Relaxed surfaces of TaTiAl2Fe4 (P4/mmm)

Miller indices refer to the conventional cell with roughly a = 4.1 Å, c = 5.8 Å. A slab's termination, or an adsorbate's site, needn't be the most stable one. Unless it was free, the lattice is the bulk crystal's, which may come from another functional.

A (100) slab (6 Al, 12 Fe, 3 Ta and 3 Ti atoms, net moment 9.5 μB), relaxed in r2SCAN with the first 8 atoms held:
24
Lattice="4.1209 0 0 0 5.8211 0 0 0 25.2023" pbc="T T F"
Ta 0 0 11.571
Fe 2.06 1.468 11.571
Al 0 2.911 11.571
Fe 2.06 4.353 11.571
Al 2.06 0 13.631
Fe 0 1.468 13.631
Ti 2.06 2.911 13.631
Fe 0 4.353 13.631
Ta 0 0 7.423
Al 0 2.911 7.397
Fe 2.06 1.448 7.452
Fe 2.06 4.373 7.452
Fe 0 1.449 9.449
Fe 0 4.373 9.449
Al 2.06 0 9.566
Ti 2.06 2.911 9.562
Al 0 2.911 15.63
Ta 0 0 15.692
Fe 2.06 1.475 15.729
Fe 2.06 4.346 15.729
Ti 2.06 2.911 17.677
Al 2.06 0 17.775
Fe 0 1.528 17.833
Fe 0 4.293 17.833

A (001) slab (4 Al, 8 Fe, 2 Ta and 2 Ti atoms, net moment 6.3 μB), relaxed in r2SCAN with the first 8 atoms held:
16
Lattice="4.1209 0 0 0 4.1209 0 0 0 25.1" pbc="T T F"
Ta 0 0 10.361
Al 2.06 2.06 10.361
Fe 2.06 0 11.829
Fe 0 2.06 11.829
Al 0 0 13.271
Ti 2.06 2.06 13.271
Fe 2.06 0 14.713
Fe 0 2.06 14.713
Al 0 0 7.458
Ti 2.06 2.06 7.499
Fe 2.06 0 8.8
Fe 0 2.06 8.8
Ta 0 0 16.148
Al 2.06 2.06 16.146
Fe 2.06 0 17.844
Fe 0 2.06 17.844

A (112) slab (10 Al, 20 Fe, 5 Ta and 5 Ti atoms, net moment 16.9 μB), relaxed in r2SCAN:
40
Lattice="5.8278 0 0 0 8.237 0 0 0 23.1556" pbc="T T F"
Al 2.914 0.043 7.409
Fe 1.328 2.041 7.376
Fe 4.5 2.041 7.376
Al 2.914 4.053 7.403
Ta 0 4.211 7.442
Fe 1.601 6.168 7.517
Fe 4.227 6.168 7.517
Ti 0 8.122 7.469
Ta 2.914 2.054 9.494
Fe 1.438 4.122 9.473
Fe 4.39 4.122 9.473
Fe 1.447 8.217 9.474
Fe 4.381 8.217 9.474
Al 0 2.059 9.554
Al 0 6.165 9.573
Ti 2.914 6.167 9.598
Fe 1.462 2.059 11.554
Fe 4.366 2.059 11.554
Ti 0 4.109 11.578
Al 2.914 4.109 11.578
Fe 1.462 6.159 11.601
Fe 4.366 6.159 11.601
Ta 0 8.228 11.578
Al 2.914 8.228 11.578
Al 0 2.053 13.583
Ti 2.914 2.051 13.558
Al 0 6.159 13.602
Fe 1.447 0.001 13.682
Fe 4.381 0.001 13.682
Fe 1.438 4.096 13.683
Fe 4.39 4.096 13.683
Ta 2.914 6.164 13.662
Fe 1.601 2.05 15.638
Fe 4.227 2.05 15.638
Ti 0 0.096 15.686
Ta 0 4.007 15.713
Al 2.914 8.175 15.747
Al 2.914 4.165 15.753
Fe 1.328 6.177 15.779
Fe 4.5 6.177 15.779

A (110) slab (8 Al, 16 Fe, 4 Ta and 4 Ti atoms, net moment 12.6 μB), relaxed in r2SCAN with the first 16 atoms held:
32
Lattice="5.8211 0 0 0 5.8278 0 0 0 25.0987" pbc="T T F"
Al 0 0 10.364
Ti 2.911 0 10.364
Ta 0 2.914 10.364
Al 2.911 2.914 10.364
Fe 1.468 1.457 11.821
Fe 4.353 1.457 11.821
Fe 1.468 4.371 11.821
Fe 4.353 4.371 11.821
Ta 0 0 13.278
Al 2.911 0 13.278
Al 0 2.914 13.278
Ti 2.911 2.914 13.278
Fe 1.468 1.457 14.735
Fe 4.353 1.457 14.735
Fe 1.468 4.371 14.735
Fe 4.353 4.371 14.735
Al 0 2.914 7.43
Ta 0 0 7.48
Al 2.911 0 7.458
Ti 2.911 2.914 7.497
Fe 1.458 1.456 8.812
Fe 4.363 1.456 8.812
Fe 1.458 4.372 8.812
Fe 4.363 4.372 8.812
Ti 2.911 0 16.079
Al 0 0 16.173
Ta 0 2.914 16.196
Al 2.911 2.914 16.163
Fe 1.575 1.342 17.82
Fe 4.246 1.342 17.82
Fe 1.575 4.486 17.82
Fe 4.246 4.486 17.82

A (111) slab (16 Al, 32 Fe, 8 Ta and 8 Ti atoms, net moment 27.9 μB), relaxed in r2SCAN:
64
Lattice="5.8278 0 0 0 13.0194 0 0 0 25.3227" pbc="T T F"
Al 0 2.645 7.542
Ti 2.914 2.88 7.553
Fe 1.606 0.735 7.959
Fe 4.222 0.735 7.959
Fe 1.352 7.52 8.083
Fe 4.476 7.52 8.083
Ta 2.914 11.712 8.717
Al 0 11.752 8.658
Ta 0 5.32 8.788
Al 2.914 5.387 8.768
Fe 1.473 3.336 9.341
Fe 4.355 3.336 9.341
Fe 1.444 9.683 9.256
Fe 4.384 9.683 9.256
Ti 0 1.317 10.031
Al 2.914 1.355 10.054
Al 0 7.798 10.223
Ti 2.914 7.783 10.17
Fe 1.476 12.369 10.601
Fe 4.352 12.369 10.601
Fe 1.437 5.862 10.729
Fe 4.391 5.862 10.729
Ta 0 10.416 11.329
Al 2.914 10.396 11.333
Al 0 3.912 11.378
Ta 2.914 3.924 11.381
Fe 1.451 1.949 11.966
Fe 4.377 1.949 11.966
Fe 1.461 8.451 12.067
Fe 4.367 8.451 12.067
Al 0 0.003 12.594
Ti 2.914 0.002 12.585
Ti 0 6.495 12.737
Al 2.914 6.495 12.729
Fe 1.453 11.066 13.256
Fe 4.375 11.066 13.256
Fe 1.463 4.548 13.357
Fe 4.365 4.548 13.357
Ta 0 2.574 13.941
Al 2.914 2.586 13.944
Al 0 9.121 13.99
Ta 2.914 9.101 13.993
Fe 1.477 0.636 14.594
Fe 4.351 0.636 14.594
Fe 1.438 7.148 14.722
Fe 4.39 7.148 14.722
Al 2.914 11.719 15.099
Ti 0 11.734 15.152
Al 0 5.143 15.268
Ti 2.914 5.18 15.291
Fe 1.441 3.161 15.982
Fe 4.387 3.161 15.982
Fe 1.47 9.834 16.067
Fe 4.358 9.834 16.067
Ta 2.914 1.177 16.535
Al 0 1.111 16.555
Ta 0 7.805 16.605
Al 2.914 7.765 16.664
Fe 1.562 11.997 17.24
Fe 4.266 11.997 17.24
Fe 1.308 5.763 17.363
Fe 4.52 5.763 17.363
Ti 0 3.618 17.769
Al 2.914 3.853 17.78

A (101) slab (8 Al, 16 Fe, 4 Ta and 4 Ti atoms, net moment 10 μB), relaxed in r2SCAN with the first 12 atoms held:
32
Lattice="4.1209 0 0 0 7.1321 0 0 0 27.5203" pbc="T T F"
Al 2.06 1.18 11.662
Al 0 4.746 11.662
Fe 0 2.378 12.51
Fe 2.06 5.923 12.495
Ti 2.06 3.555 13.344
Ta 0 7.121 13.344
Fe 2.06 1.187 14.192
Fe 0 4.732 14.177
Al 0 2.365 15.025
Al 2.06 5.931 15.025
Fe 2.06 3.542 15.859
Fe 0 7.129 15.874
Fe 0 2.368 7.575
Fe 2.06 5.936 7.633
Al 2.06 3.554 8.326
Al 0 7.128 8.324
Fe 2.06 1.154 8.906
Fe 0 4.773 8.907
Ta 0 2.37 10.029
Ti 2.06 5.934 10.059
Fe 2.06 3.565 10.789
Fe 0 7.115 10.781
Ti 2.06 1.181 16.667
Ta 0 4.737 16.681
Fe 0 2.354 17.624
Fe 2.06 5.939 17.639
Al 2.06 3.545 18.38
Al 0 7.126 18.369
Fe 2.06 1.183 19.179
Fe 0 4.735 19.205
Ta 0 2.318 19.983
Ti 2.06 5.994 19.997

A (113) slab (14 Al, 28 Fe, 7 Ta and 7 Ti atoms, net moment 23.9 μB), relaxed in r2SCAN with the first 20 atoms held:
56
Lattice="5.8278 0 0 2.9139 10.5026 0 0 0 25.8125" pbc="T T F"
Fe 4.371 6.852 11.073
Fe 7.285 6.852 11.073
Ta 2.914 8.878 11.488
Al 5.828 8.878 11.488
Fe 1.457 0.402 11.902
Fe 4.371 0.402 11.902
Al 2.914 2.414 12.295
Ti 5.828 2.414 12.295
Fe 1.457 4.426 12.688
Fe 4.371 4.426 12.688
Al 2.914 6.453 13.103
Ta 5.828 6.453 13.103
Fe 4.371 8.479 13.517
Fe 7.285 8.479 13.517
Al 2.914 10.491 13.91
Ti 5.828 10.491 13.91
Fe 1.457 2.001 14.303
Fe 4.371 2.001 14.303
Ta 2.914 4.027 14.718
Al 5.828 4.027 14.718
Al 5.828 9.7 7.512
Ti 2.914 9.55 7.558
Fe 1.352 1.132 7.763
Fe 4.476 1.132 7.763
Al 2.914 3.188 8.23
Ta 5.828 3.207 8.269
Fe 4.42 5.244 8.575
Fe 7.236 5.244 8.575
Al 2.914 7.218 9.123
Ti 5.828 7.303 9.144
Fe 4.354 9.256 9.412
Fe 7.302 9.256 9.412
Ta 2.914 0.803 9.891
Al 5.828 0.784 9.928
Fe 1.436 2.817 10.228
Fe 4.391 2.817 10.228
Ti 2.914 4.816 10.68
Al 5.828 4.828 10.713
Fe 4.386 6.053 15.186
Fe 7.27 6.053 15.186
Ti 2.914 8.085 15.54
Al 5.828 8.089 15.503
Fe 4.383 10.093 15.962
Fe 7.272 10.093 15.962
Al 2.914 1.61 16.205
Ta 5.828 1.589 16.305
Fe 1.49 3.616 16.889
Fe 4.338 3.616 16.889
Ti 5.828 5.673 17.127
Al 2.914 5.709 17.183
Fe 4.443 7.73 17.674
Fe 7.212 7.73 17.674
Ta 5.828 9.889 17.902
Al 2.914 9.813 18.017
Fe 1.579 1.634 18.401
Fe 4.249 1.634 18.401

A (103) slab (24 Al, 48 Fe, 12 Ta and 12 Ti atoms, net moment 42.7 μB), relaxed in r2SCAN:
96
Lattice="8.2418 0 0 0 13.6646 0 0 0 25.433" pbc="T T F"
Ta -0.001 5.836 7.527
Ti 2.034 12.863 7.542
Fe 2.08 1.677 7.745
Fe 4.133 6.169 7.707
Fe 6.177 12.948 7.677
Fe 8.236 8.364 7.783
Al 2.141 4.263 8.306
Al 8.177 11.118 8.328
Al 6.11 4.357 8.394
Al 4.176 11.192 8.407
Fe 1.982 6.777 8.699
Fe 6.28 6.826 8.693
Fe 0.05 13.595 8.702
Fe 4.061 13.627 8.693
Ta 4.139 2.445 9.219
Ta 8.224 2.482 9.171
Ti 2.08 9.31 9.22
Ti 6.162 9.285 9.257
Fe 0.005 4.921 9.638
Fe 4.113 4.961 9.644
Fe 2.06 11.74 9.576
Fe 6.182 11.754 9.64
Al 4.118 7.442 10.049
Al 2.047 0.589 10.109
Al 6.193 0.611 10.05
Al 0.011 7.392 10.132
Fe 2.055 3.061 10.481
Fe 6.186 3.101 10.499
Fe 0.004 9.886 10.467
Fe 4.12 9.927 10.485
Ti 2.062 5.548 10.986
Ti 6.187 5.579 11.003
Ta 0 12.395 10.981
Ta 4.118 12.419 10.993
Fe 8.235 1.246 11.35
Fe 2.07 8.067 11.34
Fe 4.127 1.252 11.355
Fe 6.176 8.072 11.352
Al 2.06 10.539 11.847
Al 0 3.69 11.851
Al 4.121 3.709 11.855
Al 6.184 10.546 11.868
Fe 0 6.185 12.268
Fe 4.124 6.206 12.259
Fe 2.06 13.037 12.279
Fe 6.181 13.052 12.276
Ti 2.06 1.855 12.724
Ti 6.181 1.856 12.709
Ta 0.001 8.688 12.722
Ta 4.122 8.688 12.711
Fe 2.06 4.324 13.157
Fe 6.18 4.339 13.154
Fe 0.003 11.17 13.174
Fe 4.121 11.191 13.165
Al 0 0.002 13.578
Al 4.121 0.021 13.582
Al 2.063 6.829 13.565
Al 6.181 6.836 13.586
Fe 0.006 2.459 14.078
Fe 4.114 2.465 14.083
Fe 2.055 9.304 14.081
Fe 6.191 9.308 14.093
Ta 8.239 4.957 14.44
Ti 2.066 11.797 14.43
Ti 6.183 11.828 14.447
Ta 4.121 4.981 14.452
Fe 2.065 0.61 14.934
Fe -0.001 7.449 14.948
Fe 6.176 0.651 14.952
Fe 4.125 7.489 14.966
Al 6.168 3.122 15.324
Al 4.131 9.984 15.301
Al 2.072 3.1 15.383
Al 8.239 9.934 15.384
Fe 2.061 5.622 15.793
Fe 8.234 12.414 15.789
Fe 4.126 12.455 15.795
Fe 6.18 5.636 15.857
Ta 0.018 1.266 16.214
Ti 2.041 8.091 16.176
Ti 6.201 8.066 16.213
Ta 4.103 1.229 16.262
Fe 8.182 3.748 16.74
Fe 4.17 3.78 16.731
Fe 2.159 10.55 16.74
Fe 6.103 10.599 16.734
Al 0.055 6.184 17.026
Al 1.989 13.019 17.039
Al 4.056 6.258 17.105
Al 6.262 13.113 17.127
Fe 6.201 2.034 17.688
Fe 4.115 9.011 17.65
Fe 0.012 11.206 17.726
Fe 2.056 4.428 17.756
Ti 6.155 4.513 17.891
Ta 4.12 11.54 17.906

A (210) slab (12 Al, 24 Fe, 6 Ta and 6 Ti atoms, net moment 17.3 μB), relaxed in r2SCAN with the first 16 atoms held:
48
Lattice="5.8211 0 0 0 9.2146 0 0 0 25.0361" pbc="T T F"
Al 0 0.921 11.136
Ti 2.911 0.921 11.136
Fe 1.468 5.529 11.136
Fe 4.353 5.529 11.136
Ta 0 3.686 12.057
Al 2.911 3.686 12.057
Fe 1.468 8.293 12.057
Fe 4.353 8.293 12.057
Fe 1.468 1.843 12.979
Fe 4.353 1.843 12.979
Al 0 6.45 12.979
Ti 2.911 6.45 12.979
Ta 0 0 13.9
Al 2.911 0 13.9
Fe 1.468 4.607 13.9
Fe 4.353 4.607 13.9
Fe 1.359 4.034 7.344
Fe 4.462 4.034 7.344
Al 0 8.287 7.52
Ti 2.911 8.436 7.527
Fe 1.502 6.4 8.22
Fe 4.319 6.4 8.22
Al 2.911 1.961 8.321
Ta 0 1.936 8.362
Fe 1.475 0.035 9.208
Fe 4.347 0.035 9.208
Al 0 4.645 9.387
Ti 2.911 4.579 9.359
Fe 1.443 2.746 10.171
Fe 4.378 2.746 10.171
Ta 0 7.38 10.23
Al 2.911 7.379 10.215
Ti 2.911 2.749 14.779
Al 0 2.765 14.82
Fe 1.479 7.391 14.865
Fe 4.342 7.391 14.865
Al 2.911 5.488 15.633
Ta 0 5.547 15.718
Fe 1.438 0.899 15.828
Fe 4.384 0.899 15.828
Ti 2.911 8.218 16.64
Al 0 8.194 16.739
Fe 1.452 3.712 16.794
Fe 4.369 3.712 16.794
Ta 0 1.756 17.525
Al 2.911 1.853 17.522
Fe 1.597 6.105 17.687
Fe 4.225 6.105 17.687

A (211) slab (12 Al, 24 Fe, 6 Ta and 6 Ti atoms, net moment 20.4 μB), relaxed in r2SCAN with the first 18 atoms held:
48
Lattice="7.1321 0 0 -2.37 7.8887 0 0 0 25.4339" pbc="T T F"
Fe 5.934 3.952 10.956
Fe -2.362 7.884 10.964
Ti 3.566 3.229 11.399
Ta 2.381 7.173 11.399
Fe 1.198 2.506 11.842
Fe -0.008 6.463 11.835
Al 5.942 1.795 12.278
Al 4.757 5.739 12.278
Fe 3.553 1.084 12.713
Fe 2.389 5.016 12.721
Ti 1.185 0.361 13.156
Ta 0 4.305 13.156
Fe 4.743 3.595 13.592
Fe 3.579 7.526 13.599
Al 2.376 2.871 14.035
Al 1.191 6.816 14.035
Fe 0.008 2.148 14.478
Fe -1.198 6.105 14.47
Fe 5.174 5.876 7.401
Ti 3.71 1.274 7.929
Ta 2.674 4.994 7.889
Fe 0.124 4.599 8.248
Fe 1.412 0.191 8.263
Al 3.646 7.549 8.723
Al 4.892 3.636 8.77
Fe 1.14 6.806 8.999
Fe 2.449 2.894 9.115
Ta 0.037 2.149 9.599
Ti -1.224 6.089 9.781
Fe 4.757 1.446 9.994
Fe 3.548 5.364 10.024
Al 1.203 4.654 10.549
Al 2.389 0.738 10.553
Ta 4.724 1.437 14.898
Ti 3.56 5.367 14.874
Fe 2.324 0.7 15.386
Fe 1.148 4.656 15.411
Al 4.73 7.881 15.654
Al 5.904 3.928 15.798
Fe 3.57 3.219 16.4
Fe 2.45 7.208 16.485
Ti 1.091 2.442 16.615
Ta -0.107 6.455 16.65
Fe 4.587 5.771 17.123
Fe 5.763 1.617 17.187
Al 2.258 4.949 17.484
Al 3.283 1.033 17.612
Fe 0.642 0.163 18.023

A (201) slab (12 Al, 24 Fe, 6 Ta and 6 Ti atoms, net moment 17.6 μB), relaxed in r2SCAN with the first 18 atoms held:
48
Lattice="4.1209 0 0 0 12.35 0 0 0 26.5542" pbc="T T F"
Fe 2.06 0.009 11.335
Fe 0 6.184 11.335
Al 0 1.369 11.816
Ti 2.06 7.544 11.816
Fe 2.06 2.728 12.297
Fe 0 8.903 12.297
Ta 0 4.112 12.787
Al 2.06 10.287 12.787
Fe 2.06 5.497 13.277
Fe 0 11.672 13.277
Ti 2.06 0.681 13.758
Al 0 6.856 13.758
Fe 0 2.041 14.24
Fe 2.06 8.216 14.24
Al 2.06 3.425 14.729
Ta 0 9.6 14.729
Fe 0 4.809 15.219
Fe 2.06 10.984 15.219
Fe 2.06 1.456 7.632
Al 0 2.886 7.91
Ti 2.06 8.741 8.041
Fe 2.06 4.161 8.357
Fe 0 10.305 8.433
Ta 0 5.574 8.913
Al 2.06 11.644 8.928
Fe 0 0.706 9.153
Fe 2.06 6.837 9.424
Ti 2.06 2.123 9.937
Al 0 8.206 9.919
Fe 0 3.483 10.318
Fe 2.06 9.559 10.269
Al 2.06 4.813 10.886
Ta 0 10.979 10.863
Ti 2.06 6.177 15.659
Al 0 12.337 15.66
Fe 2.06 1.314 16.213
Fe 0 7.57 16.251
Ta 0 2.69 16.643
Al 2.06 8.926 16.647
Fe 0 10.308 17.172
Fe 2.06 4.155 17.398
Al 0 5.512 17.604
Ti 2.06 11.572 17.582
Fe 2.06 6.823 18.068
Fe 0 0.553 18.218
Ta 0 8.245 18.501
Al 2.06 1.928 18.614
Fe 0 3.393 18.989

A (110) slab (16 Al, 32 Fe, 8 Ta and 8 Ti atoms, net moment 19.1 μB), relaxed in r2SCAN:
64
Lattice="5.8278 0 0 0 11.6422 0 0 0 26.5557" pbc="T T F"
Fe 1.347 7.456 7.33
Fe 4.481 7.456 7.33
Fe 1.347 10.008 7.33
Fe 4.481 10.008 7.33
Ta 0 5.855 8.902
Al 2.914 5.868 8.851
Ti 2.914 8.732 8.947
Ta 0 11.609 8.902
Al 2.914 11.596 8.851
Al 0 2.911 9.049
Ti 2.914 2.911 9.004
Al 0 8.732 9.071
Fe 1.478 1.471 10.296
Fe 4.35 1.471 10.296
Fe 1.478 4.35 10.296
Fe 4.35 4.35 10.296
Fe 1.448 7.25 10.342
Fe 4.38 7.25 10.342
Fe 1.448 10.213 10.342
Fe 4.38 10.213 10.342
Al 0 0.014 11.828
Ta 2.914 0.002 11.831
Al 2.914 2.911 11.833
Al 0 5.808 11.828
Ta 2.914 5.819 11.831
Al 2.914 8.732 11.835
Ti 0 2.911 11.857
Ti 0 8.732 11.867
Fe 1.457 1.463 13.273
Fe 4.371 1.463 13.273
Fe 1.457 4.358 13.273
Fe 4.371 4.358 13.273
Fe 1.457 7.284 13.282
Fe 4.371 7.284 13.282
Fe 1.457 10.179 13.282
Fe 4.371 10.179 13.282
Al 0 2.911 14.721
Ti 2.914 2.911 14.689
Ta 0 5.824 14.725
Al 2.914 5.835 14.728
Al 0 8.732 14.723
Ti 2.914 8.732 14.699
Ta 0 11.64 14.725
Al 2.914 11.629 14.728
Fe 1.466 1.429 16.213
Fe 4.362 1.429 16.213
Fe 1.466 4.392 16.213
Fe 4.362 4.392 16.213
Fe 1.436 7.292 16.26
Fe 4.392 7.292 16.26
Fe 1.436 10.171 16.26
Fe 4.392 10.171 16.26
Al 2.914 2.911 17.484
Al 2.914 8.732 17.507
Ti 0 2.911 17.609
Ti 0 8.732 17.552
Al 0 0.046 17.705
Ta 2.914 0.034 17.654
Al 0 5.775 17.705
Ta 2.914 5.787 17.654
Fe 1.567 1.634 19.226
Fe 4.261 1.634 19.226
Fe 1.567 4.187 19.226
Fe 4.261 4.187 19.226

A (113) slab (28 Al, 56 Fe, 14 Ta and 14 Ti atoms, net moment 45 μB), relaxed in r2SCAN:
112
Lattice="5.8278 0 0 0 21.0051 0 0 0 26.2054" pbc="T T F"
Ti 0 20.014 7.548
Al 2.914 20.214 7.504
Fe 1.296 1.15 7.731
Fe 4.532 1.15 7.731
Fe 1.574 11.284 7.851
Fe 4.254 11.284 7.851
Al 2.914 3.17 8.177
Ta 0 3.294 8.227
Al 0 13.58 8.222
Ta 2.914 13.521 8.341
Fe 1.529 15.668 8.526
Fe 4.299 15.668 8.526
Fe 1.54 5.214 8.666
Fe 4.288 5.214 8.666
Al 2.914 7.274 9.014
Ti 0 7.208 9.068
Al 0 17.677 9.1
Ti 2.914 17.78 9.116
Fe 1.48 9.297 9.337
Fe 4.348 9.297 9.337
Fe 1.44 19.748 9.391
Fe 4.388 19.748 9.391
Al 0 0.784 9.903
Ta 2.914 0.802 9.855
Ta 0 11.317 9.942
Al 2.914 11.294 10.047
Fe 1.439 2.827 10.197
Fe 4.389 2.827 10.197
Fe 1.472 13.31 10.285
Fe 4.356 13.31 10.285
Al 0 4.824 10.711
Ti 2.914 4.828 10.716
Ti 0 15.308 10.671
Al 2.914 15.321 10.704
Fe 1.446 6.856 11.034
Fe 4.382 6.856 11.034
Fe 1.474 17.349 11.036
Fe 4.354 17.349 11.036
Al 0 8.887 11.499
Ta 2.914 8.874 11.51
Ta 0 19.362 11.493
Al 2.914 19.375 11.492
Fe 1.464 0.393 11.848
Fe 4.364 0.393 11.848
Fe 1.447 10.902 11.951
Fe 4.381 10.902 11.951
Ti 0 2.41 12.269
Al 2.914 2.411 12.262
Al 0 12.921 12.346
Ti 2.914 12.926 12.355
Fe 1.459 4.429 12.689
Fe 4.369 4.429 12.689
Fe 1.45 14.937 12.694
Fe 4.378 14.937 12.694
Ta 0 6.453 13.103
Al 2.914 6.453 13.103
Al 0 16.955 13.103
Ta 2.914 16.955 13.103
Fe 1.459 8.477 13.517
Fe 4.369 8.477 13.517
Fe 1.45 18.974 13.512
Fe 4.378 18.974 13.512
Ti 0 10.496 13.936
Al 2.914 10.494 13.943
Al 0 20.99 13.859
Ti 2.914 20.985 13.851
Fe 1.447 2.004 14.255
Fe 4.381 2.004 14.255
Fe 1.464 12.513 14.358
Fe 4.364 12.513 14.358
Al 0 4.019 14.706
Ta 2.914 4.031 14.695
Ta 0 14.548 14.712
Al 2.914 14.535 14.714
Fe 1.446 6.05 15.172
Fe 4.382 6.05 15.172
Fe 1.474 16.562 15.169
Fe 4.354 16.562 15.169
Al 0 8.082 15.495
Ti 2.914 8.077 15.489
Ti 0 18.602 15.535
Al 2.914 18.59 15.501
Fe 1.472 20.601 15.92
Fe 4.356 20.601 15.92
Fe 1.439 10.079 16.008
Fe 4.389 10.079 16.008
Al 2.914 1.611 16.159
Ta 0 1.589 16.263
Al 0 12.122 16.303
Ta 2.914 12.103 16.35
Fe 1.44 14.163 16.814
Fe 4.388 14.163 16.814
Fe 1.48 3.608 16.868
Fe 4.348 3.608 16.868
Ti 0 5.697 17.138
Ti 2.914 16.131 17.089
Al 0 16.233 17.106
Al 2.914 5.632 17.192
Fe 1.54 7.692 17.539
Fe 4.288 7.692 17.539
Fe 1.529 18.243 17.68
Fe 4.299 18.243 17.68
Ta 2.914 20.389 17.864
Ta 0 9.611 17.978
Al 2.914 9.735 18.029
Al 0 20.331 17.983
Fe 1.574 1.621 18.354
Fe 4.254 1.621 18.354
Fe 1.296 11.755 18.474
Fe 4.532 11.755 18.474
Al 2.914 13.697 18.701
Ti 0 13.897 18.657

A (100) slab (24 Al, 48 Fe, 12 Ta and 12 Ti atoms, net moment 37.1 μB), relaxed in r2SCAN:
96
Lattice="5.8211 0 0 0 16.4836 0 0 0 27.2627" pbc="T T F"
Fe 1.635 12.408 7.36
Fe 4.186 12.408 7.36
Al 0 10.443 7.487
Al 0 14.537 7.479
Fe 1.582 0.385 7.576
Fe 4.239 0.385 7.576
Ti 2.911 10.228 7.579
Ti 2.911 14.624 7.614
Fe 1.51 2.002 9.44
Fe 4.312 2.002 9.44
Fe 1.37 6.132 9.354
Fe 4.451 6.132 9.354
Fe 1.485 10.307 9.435
Fe 4.336 10.307 9.435
Ta 0 4.011 9.474
Al 2.911 4.077 9.458
Al 2.911 8.21 9.518
Ta 0 8.3 9.472
Ta 0 12.398 9.527
Fe 1.479 14.416 9.538
Fe 4.342 14.416 9.538
Al 2.911 12.371 9.587
Ta 0 16.423 9.604
Al 2.911 16.421 9.717
Fe 1.441 4.072 11.483
Fe 4.38 4.072 11.483
Al 0 6.145 11.54
Ti 2.911 6.134 11.518
Fe 1.442 8.226 11.472
Fe 4.379 8.226 11.472
Al 0 2.003 11.605
Ti 2.911 2.022 11.64
Al 0 10.305 11.567
Ti 2.911 10.293 11.581
Fe 1.455 12.34 11.583
Fe 4.366 12.34 11.583
Fe 1.455 16.439 11.645
Fe 4.366 16.439 11.645
Al 0 14.385 11.655
Ti 2.911 14.381 11.668
Fe 1.469 2.029 13.649
Fe 4.352 2.029 13.649
Ta 0 4.084 13.6
Al 2.911 4.089 13.604
Fe 1.47 6.144 13.551
Fe 4.351 6.144 13.551
Ta 0 8.209 13.57
Al 2.911 8.205 13.561
Fe 1.469 10.271 13.614
Fe 4.352 10.271 13.614
Ta 0 12.326 13.663
Al 2.911 12.33 13.658
Fe 1.47 14.386 13.712
Fe 4.351 14.386 13.712
Al 2.911 16.447 13.701
Ta 0 16.451 13.693
Al 0 6.143 15.608
Ti 2.911 6.139 15.594
Fe 1.455 8.197 15.618
Fe 4.366 8.197 15.618
Ti 2.911 10.263 15.623
Al 0 2.063 15.696
Ti 2.911 2.051 15.682
Fe 1.455 4.098 15.68
Fe 4.366 4.098 15.68
Al 0 10.244 15.658
Al 0 14.387 15.723
Ti 2.911 14.376 15.744
Fe 1.441 12.313 15.779
Fe 4.38 12.313 15.779
Fe 1.442 16.467 15.791
Fe 4.379 16.467 15.791
Al 2.911 8.179 17.546
Al 2.911 4.129 17.676
Ta 0 4.156 17.735
Fe 1.479 6.175 17.724
Fe 4.342 6.175 17.724
Ta 0 8.181 17.659
Al 2.911 16.452 17.745
Ta 0 0.058 17.791
Fe 1.485 2.065 17.828
Fe 4.336 2.065 17.828
Fe 1.51 10.244 17.823
Fe 4.312 10.244 17.823
Ta 0 12.253 17.788
Al 2.911 12.319 17.805
Fe 1.37 14.374 17.909
Fe 4.451 14.374 17.909
Ti 2.911 6.383 19.649
Ti 2.911 1.986 19.683
Fe 1.582 8.627 19.687
Fe 4.239 8.627 19.687
Al 0 2.202 19.776
Al 0 6.295 19.784
Fe 1.635 4.166 19.903
Fe 4.186 4.166 19.903
